Relaxed structures: P-3m1 MgI2(0001) on P-3m1 BaMg2Sb2(0001)

4 cells of MgI2(0001) on 3 of BaMg2Sb2(0001), with [2-1-10] along [1-100]; the film is strained by −0.5% and −0.5% in the plane and +0.5% along its normal. The learned potential PET-MAD placed the film on the substrate, for up to three pairs of terminations. DFT then relaxed up to 6 Å on each side of the interface, with the rest of the substrate held and the rest of the film rigid, and the same atoms of each slab alone.

The interface (9 Ba, 24 I, 30 Mg and 18 Sb atoms), relaxed in r2SCAN+rVV10:
81
Lattice="0 8.2721 0 -7.1638 -4.136 0 0 0 56" pbc="T T F"
Mg -4.78 -2.755 6.838
Mg -2.392 1.381 6.838
Mg -0.004 5.517 6.838
Sb -2.39 -1.378 7.372
Sb -4.778 2.758 7.372
Sb -0.002 2.758 7.372
Ba -7.162 -4.133 9.676
Ba -4.774 0.003 9.676
Ba -2.387 4.139 9.676
Sb -4.776 -2.757 11.859
Sb -2.388 1.379 11.859
Sb 0 5.515 11.859
Mg -2.388 -1.379 12.736
Mg -4.776 2.757 12.736
Mg 0 2.757 12.736
Mg -4.776 -2.757 14.754
Mg -2.388 1.379 14.754
Mg 0 5.515 14.754
Sb -2.388 -1.379 15.632
Sb -4.776 2.757 15.632
Sb 0 2.757 15.632
Ba -4.776 0 17.82
Ba 0 0 17.82
Ba -2.388 4.136 17.82
Sb -4.776 -2.757 20.008
Sb -2.388 1.379 20.008
Sb 0 5.515 20.008
Mg -2.388 -1.379 20.885
Mg -4.776 2.757 20.885
Mg 0 2.757 20.885
Mg -4.776 -2.757 22.903
Mg -2.388 1.379 22.903
Mg 0 5.515 22.903
Sb -2.388 -1.379 23.781
Sb -4.776 2.757 23.781
Sb 0 2.757 23.781
Ba -2.385 4.134 25.949
Ba -7.162 -4.131 25.961
Ba -4.781 -0.004 25.962
Sb -2.382 1.394 28.22
Sb -4.775 5.513 28.233
Sb -0.01 5.503 28.223
Mg -2.389 -1.373 28.783
Mg -4.782 2.755 28.786
Mg -7.155 -1.384 28.857
I -6.548 -1.639 32.18
I -2.951 0.382 32.227
I -6.497 2.518 32.219
I -2.925 4.546 32.194
Mg -4.112 -1.658 33.882
Mg -0.561 0.414 33.89
Mg -4.133 2.494 33.897
Mg -0.557 4.561 33.872
I -5.335 0.414 35.548
I -1.747 2.484 35.557
I -5.324 4.58 35.555
I -1.73 6.614 35.569
I -6.519 -1.648 39.098
I -2.937 0.42 39.098
I -6.519 2.488 39.098
I -2.937 4.556 39.098
Mg -4.131 -1.648 40.771
Mg -0.549 0.42 40.771
Mg -4.131 2.488 40.771
Mg -0.549 4.556 40.771
I -5.325 0.42 42.444
I -1.743 2.488 42.444
I -5.325 4.556 42.444
I -1.743 6.624 42.444
I -6.522 -1.655 45.968
I -2.94 0.413 45.968
I -6.522 2.481 45.968
I -2.94 4.549 45.968
Mg -4.135 -1.655 47.635
Mg -0.553 0.413 47.635
Mg -4.135 2.481 47.635
Mg -0.553 4.549 47.635
I -5.328 0.414 49.294
I -1.746 2.482 49.294
I -5.328 4.55 49.294
I -1.746 6.618 49.294

The strained slab of P-3m1 MgI2(0001) alone (24 I and 12 Mg atoms), relaxed in r2SCAN+rVV10:
36
Lattice="0 8.2721 0 -7.1638 -4.136 0 0 0 30.24" pbc="T T F"
I -6.511 -1.648 6.6
I -2.929 0.42 6.6
I -6.511 2.488 6.6
I -2.929 4.556 6.6
Mg -4.123 -1.646 8.266
Mg -0.541 0.422 8.266
Mg -4.123 2.49 8.266
Mg -0.541 4.558 8.266
I -5.318 0.421 9.934
I -1.736 2.489 9.934
I -5.318 4.557 9.934
I -1.736 6.625 9.934
I -6.511 -1.646 13.443
I -2.929 0.422 13.443
I -6.511 2.49 13.443
I -2.929 4.558 13.443
Mg -4.123 -1.646 15.117
Mg -0.542 0.422 15.117
Mg -4.123 2.49 15.117
Mg -0.542 4.558 15.117
I -5.317 0.422 16.79
I -1.736 2.49 16.79
I -5.317 4.558 16.79
I -1.736 6.626 16.79
I -6.515 -1.652 20.314
I -2.933 0.416 20.314
I -6.515 2.484 20.314
I -2.933 4.552 20.314
Mg -4.128 -1.653 21.981
Mg -0.546 0.415 21.981
Mg -4.128 2.483 21.981
Mg -0.546 4.551 21.981
I -5.321 0.417 23.64
I -1.739 2.485 23.64
I -5.321 4.553 23.64
I -1.739 6.621 23.64
